Relaxed structures from a DFT study of SiHCl3 adsorbed on Si-terminated Mo3Si(110)

They can include metastable forms and reference structures, such as a clean host or a free molecule. Learned potentials proposed many of the starting structures, and made any amorphous part.

A slab (Cl3HMo48Si25), relaxed in rev-vdW-DF2 with the first 32 atoms held:
77
Lattice="11.9807 0 0 -3.9936 11.2955 0 0 0 25" pbc="T T F"
Si 5.99 0 6
Si 9.984 1.412 6
Si 1.997 2.824 6
Si 5.99 4.236 6
Si -1.997 5.648 6
Si 1.997 7.06 6
Si 5.99 8.472 6
Si -1.997 9.884 6
Mo 0.499 0.706 6.865
Mo 3.494 0.706 6.865
Mo -0.499 3.53 6.865
Mo 8.486 3.53 6.865
Mo 4.493 6.354 6.865
Mo 7.488 6.354 6.865
Mo 0.499 9.178 6.865
Mo 3.494 9.178 6.865
Mo 7.987 0.706 7.729
Mo 5.99 2.118 7.729
Mo 3.994 3.53 7.729
Mo 1.997 4.942 7.729
Mo 0 6.354 7.729
Mo -1.997 7.766 7.729
Mo 7.987 9.178 7.729
Mo 5.99 10.589 7.729
Mo 1.498 2.118 8.594
Mo 10.483 2.118 8.594
Mo 6.489 4.942 8.594
Mo 9.485 4.942 8.594
Mo 2.496 7.766 8.594
Mo 5.491 7.766 8.594
Mo -1.498 10.589 8.594
Mo 1.498 10.589 8.594
Si 0.006 0.009 9.444
Si 3.984 1.399 9.435
Si 7.997 2.835 9.438
Si -0.009 4.222 9.436
Si 4.003 5.661 9.438
Si 7.975 7.045 9.438
Si 0.008 8.484 9.438
Si 3.984 9.867 9.438
Mo 9.431 0.616 10.312
Mo 6.549 0.791 10.317
Mo 5.43 3.445 10.318
Mo 2.555 3.613 10.32
Mo 1.438 6.268 10.318
Mo -1.437 6.438 10.317
Mo -2.563 9.098 10.312
Mo 6.549 9.261 10.323
Mo 1.996 0.707 11.161
Mo 0.001 2.117 11.162
Mo 9.984 3.532 11.159
Mo 7.985 4.939 11.162
Mo 5.989 6.353 11.164
Mo 3.993 7.764 11.164
Mo 1.995 9.175 11.162
Mo 0.002 10.59 11.159
Mo 4.446 2.053 12.105
Mo 7.524 2.182 12.108
Mo 0.454 4.876 12.105
Mo 3.54 5.007 12.104
Mo 8.438 7.693 12.094
Mo -0.45 7.821 12.108
Mo 4.441 10.52 12.093
Mo 7.544 10.669 12.154
Si 6.033 0.061 12.688
Si 9.919 1.359 12.666
Si 2.04 2.884 12.691
Si 5.943 4.172 12.69
Si -1.953 5.708 12.688
Si 1.952 6.994 12.69
Si 6.04 8.542 12.692
Si -2.025 9.805 12.666
H 7.728 10.943 14.206
Si 0.022 0.015 15.635
Cl 2.038 0.071 15.932
Cl 11.191 1.846 16.015
Cl 7.147 9.879 16.799

A slab (Cl3HMo48Si25), relaxed in rev-vdW-DF2 with the first 32 atoms held:
77
Lattice="11.9807 0 0 -3.9936 11.2955 0 0 0 25" pbc="T T F"
Si 5.99 0 6
Si 9.984 1.412 6
Si 1.997 2.824 6
Si 5.99 4.236 6
Si -1.997 5.648 6
Si 1.997 7.06 6
Si 5.99 8.472 6
Si -1.997 9.884 6
Mo 0.499 0.706 6.865
Mo 3.494 0.706 6.865
Mo -0.499 3.53 6.865
Mo 8.486 3.53 6.865
Mo 4.493 6.354 6.865
Mo 7.488 6.354 6.865
Mo 0.499 9.178 6.865
Mo 3.494 9.178 6.865
Mo 7.987 0.706 7.729
Mo 5.99 2.118 7.729
Mo 3.994 3.53 7.729
Mo 1.997 4.942 7.729
Mo 0 6.354 7.729
Mo -1.997 7.766 7.729
Mo 7.987 9.178 7.729
Mo 5.99 10.589 7.729
Mo 1.498 2.118 8.594
Mo 10.483 2.118 8.594
Mo 6.489 4.942 8.594
Mo 9.485 4.942 8.594
Mo 2.496 7.766 8.594
Mo 5.491 7.766 8.594
Mo -1.498 10.589 8.594
Mo 1.498 10.589 8.594
Si 0.009 0.015 9.438
Si 3.985 1.399 9.438
Si 7.999 2.837 9.438
Si -0.01 4.222 9.437
Si 4.003 5.662 9.436
Si 7.978 7.048 9.438
Si 0.01 8.486 9.436
Si 3.987 9.874 9.443
Mo 9.423 0.618 10.326
Mo 6.553 0.787 10.315
Mo 5.431 3.445 10.318
Mo 2.557 3.615 10.317
Mo 1.438 6.269 10.313
Mo -1.437 6.439 10.317
Mo -2.556 9.093 10.318
Mo 6.545 9.265 10.315
Mo 2 0.708 11.162
Mo 0.002 2.12 11.162
Mo 9.985 3.532 11.162
Mo 7.988 4.945 11.162
Mo 5.99 6.354 11.16
Mo 3.994 7.769 11.162
Mo 1.999 9.179 11.162
Mo 0.001 10.59 11.16
Mo 4.446 2.058 12.107
Mo 7.536 2.189 12.095
Mo 0.454 4.878 12.102
Mo 3.539 5.008 12.104
Mo 8.446 7.701 12.107
Mo -0.452 7.83 12.104
Mo 4.447 10.524 12.149
Mo 7.539 10.659 12.095
Si 6.027 0.072 12.677
Si 9.941 1.351 12.69
Si 2.042 2.89 12.689
Si 5.946 4.176 12.688
Si -1.95 5.712 12.689
Si 1.952 6.997 12.678
Si 6.047 8.53 12.677
Si -2.039 9.822 12.688
Cl 4.394 10.439 15.401
Cl 4.13 7.129 15.813
Cl 1.38 9.047 15.819
Si 3.349 8.938 16.351
H 3.485 9.128 17.807

A slab (Cl3HMo48Si25), relaxed in rev-vdW-DF2 with the first 32 atoms held:
77
Lattice="11.9807 0 0 -3.9936 11.2955 0 0 0 25" pbc="T T F"
Si 5.99 0 6
Si 9.984 1.412 6
Si 1.997 2.824 6
Si 5.99 4.236 6
Si -1.997 5.648 6
Si 1.997 7.06 6
Si 5.99 8.472 6
Si -1.997 9.884 6
Mo 0.499 0.706 6.865
Mo 3.494 0.706 6.865
Mo -0.499 3.53 6.865
Mo 8.486 3.53 6.865
Mo 4.493 6.354 6.865
Mo 7.488 6.354 6.865
Mo 0.499 9.178 6.865
Mo 3.494 9.178 6.865
Mo 7.987 0.706 7.729
Mo 5.99 2.118 7.729
Mo 3.994 3.53 7.729
Mo 1.997 4.942 7.729
Mo 0 6.354 7.729
Mo -1.997 7.766 7.729
Mo 7.987 9.178 7.729
Mo 5.99 10.589 7.729
Mo 1.498 2.118 8.594
Mo 10.483 2.118 8.594
Mo 6.489 4.942 8.594
Mo 9.485 4.942 8.594
Mo 2.496 7.766 8.594
Mo 5.491 7.766 8.594
Mo -1.498 10.589 8.594
Mo 1.498 10.589 8.594
Si 0.008 0.008 9.448
Si 3.984 1.4 9.435
Si 7.997 2.836 9.438
Si -0.01 4.222 9.436
Si 4.003 5.66 9.435
Si 7.976 7.049 9.444
Si 0.007 8.485 9.436
Si 3.986 9.87 9.437
Mo 9.433 0.618 10.315
Mo 6.549 0.793 10.316
Mo 5.431 3.446 10.318
Mo 2.555 3.613 10.319
Mo 1.438 6.266 10.316
Mo -1.442 6.438 10.314
Mo -2.564 9.095 10.317
Mo 6.554 9.264 10.322
Mo 1.995 0.709 11.163
Mo 0.001 2.118 11.165
Mo 9.984 3.531 11.159
Mo 7.986 4.94 11.164
Mo 5.991 6.353 11.163
Mo 3.99 7.761 11.155
Mo 1.996 9.176 11.157
Mo 0.005 10.593 11.154
Mo 4.445 2.052 12.102
Mo 7.526 2.183 12.107
Mo 0.458 4.876 12.106
Mo 3.542 5.008 12.101
Mo 8.436 7.697 12.129
Mo -0.445 7.826 12.094
Mo 4.436 10.52 12.091
Mo 7.538 10.657 12.165
Si 6.032 0.063 12.687
Si 9.922 1.356 12.673
Si 2.041 2.885 12.692
Si 5.944 4.173 12.691
Si -1.943 5.708 12.68
Si 1.954 6.995 12.687
Si 6.018 8.541 12.672
Si -2.019 9.81 12.656
Cl 7.623 10.897 15.192
Cl 8.114 7.557 15.43
H -1.782 9.585 15.614
Si -3.188 9.404 16.022
Cl -3.37 9.54 18.05

A slab (Cl3HMo48Si25), relaxed in rev-vdW-DF2 with the first 32 atoms held:
77
Lattice="11.9807 0 0 -3.9936 11.2955 0 0 0 25" pbc="T T F"
Si 5.99 0 6
Si 9.984 1.412 6
Si 1.997 2.824 6
Si 5.99 4.236 6
Si -1.997 5.648 6
Si 1.997 7.06 6
Si 5.99 8.472 6
Si -1.997 9.884 6
Mo 0.499 0.706 6.865
Mo 3.494 0.706 6.865
Mo -0.499 3.53 6.865
Mo 8.486 3.53 6.865
Mo 4.493 6.354 6.865
Mo 7.488 6.354 6.865
Mo 0.499 9.178 6.865
Mo 3.494 9.178 6.865
Mo 7.987 0.706 7.729
Mo 5.99 2.118 7.729
Mo 3.994 3.53 7.729
Mo 1.997 4.942 7.729
Mo 0 6.354 7.729
Mo -1.997 7.766 7.729
Mo 7.987 9.178 7.729
Mo 5.99 10.589 7.729
Mo 1.498 2.118 8.594
Mo 10.483 2.118 8.594
Mo 6.489 4.942 8.594
Mo 9.485 4.942 8.594
Mo 2.496 7.766 8.594
Mo 5.491 7.766 8.594
Mo -1.498 10.589 8.594
Mo 1.498 10.589 8.594
Si 0.01 0.014 9.437
Si 3.982 1.399 9.438
Si 7.995 2.837 9.438
Si -0.009 4.221 9.438
Si 4 5.657 9.443
Si 7.978 7.046 9.436
Si 0.009 8.483 9.438
Si 3.984 9.87 9.436
Mo 9.424 0.62 10.317
Mo 6.55 0.79 10.318
Mo 5.428 3.448 10.315
Mo 2.558 3.618 10.326
Mo 1.442 6.267 10.315
Mo -1.438 6.438 10.318
Mo -2.557 9.092 10.317
Mo 6.55 9.262 10.314
Mo 1.996 0.704 11.162
Mo -0.001 2.116 11.162
Mo 9.981 3.527 11.162
Mo 7.986 4.941 11.16
Mo 5.988 6.352 11.162
Mo 3.993 7.763 11.162
Mo 1.997 9.177 11.16
Mo -0.001 10.586 11.162
Mo 4.444 2.047 12.095
Mo 7.535 2.178 12.107
Mo 0.448 4.872 12.095
Mo 3.54 5.007 12.149
Mo 8.439 7.701 12.104
Mo -0.458 7.83 12.107
Mo 4.448 10.524 12.104
Mo 7.533 10.653 12.102
Si 6.035 0.06 12.688
Si 9.939 1.346 12.689
Si 2.039 2.884 12.69
Si 5.954 4.163 12.677
Si -1.955 5.709 12.688
Si 1.94 7.002 12.677
Si 6.035 8.534 12.678
Si -2.044 9.819 12.689
Cl 3.596 5.085 15.4
Cl 6.626 6.436 15.814
Cl 3.902 8.389 15.815
Si 4.66 6.57 16.35
H 4.525 6.381 17.807

A slab (Cl3HMo48Si25), relaxed in rev-vdW-DF2 with the first 32 atoms held:
77
Lattice="11.9807 0 0 -3.9936 11.2955 0 0 0 25" pbc="T T F"
Si 5.99 0 6
Si 9.984 1.412 6
Si 1.997 2.824 6
Si 5.99 4.236 6
Si -1.997 5.648 6
Si 1.997 7.06 6
Si 5.99 8.472 6
Si -1.997 9.884 6
Mo 0.499 0.706 6.865
Mo 3.494 0.706 6.865
Mo -0.499 3.53 6.865
Mo 8.486 3.53 6.865
Mo 4.493 6.354 6.865
Mo 7.488 6.354 6.865
Mo 0.499 9.178 6.865
Mo 3.494 9.178 6.865
Mo 7.987 0.706 7.729
Mo 5.99 2.118 7.729
Mo 3.994 3.53 7.729
Mo 1.997 4.942 7.729
Mo 0 6.354 7.729
Mo -1.997 7.766 7.729
Mo 7.987 9.178 7.729
Mo 5.99 10.589 7.729
Mo 1.498 2.118 8.594
Mo 10.483 2.118 8.594
Mo 6.489 4.942 8.594
Mo 9.485 4.942 8.594
Mo 2.496 7.766 8.594
Mo 5.491 7.766 8.594
Mo -1.498 10.589 8.594
Mo 1.498 10.589 8.594
Si 0.007 0.01 9.445
Si 3.984 1.4 9.435
Si 7.997 2.836 9.438
Si -0.01 4.222 9.436
Si 4.003 5.66 9.437
Si 7.975 7.046 9.441
Si 0.008 8.484 9.437
Si 3.985 9.869 9.437
Mo 9.43 0.619 10.316
Mo 6.548 0.792 10.318
Mo 5.431 3.446 10.319
Mo 2.555 3.613 10.319
Mo 1.438 6.267 10.317
Mo -1.439 6.437 10.316
Mo -2.561 9.094 10.31
Mo 6.551 9.265 10.323
Mo 1.995 0.707 11.162
Mo 0 2.117 11.164
Mo 9.984 3.531 11.16
Mo 7.986 4.94 11.164
Mo 5.99 6.353 11.164
Mo 3.992 7.763 11.16
Mo 1.996 9.176 11.16
Mo 0.002 10.591 11.156
Mo 4.445 2.051 12.104
Mo 7.527 2.183 12.107
Mo 0.455 4.875 12.105
Mo 3.541 5.007 12.103
Mo 8.442 7.704 12.11
Mo -0.45 7.826 12.1
Mo 4.44 10.52 12.095
Mo 7.536 10.653 12.147
Si 6.032 0.062 12.688
Si 9.925 1.355 12.675
Si 2.04 2.884 12.692
Si 5.944 4.173 12.691
Si -1.948 5.711 12.685
Si 1.952 6.995 12.688
Si 6.028 8.538 12.683
Si -2.026 9.813 12.659
Cl 7.701 11.042 15.32
Cl 8.2 7.739 15.746
Cl -1.238 9.893 16.13
Si -3.245 9.609 16.381
H 8.387 9.755 17.808
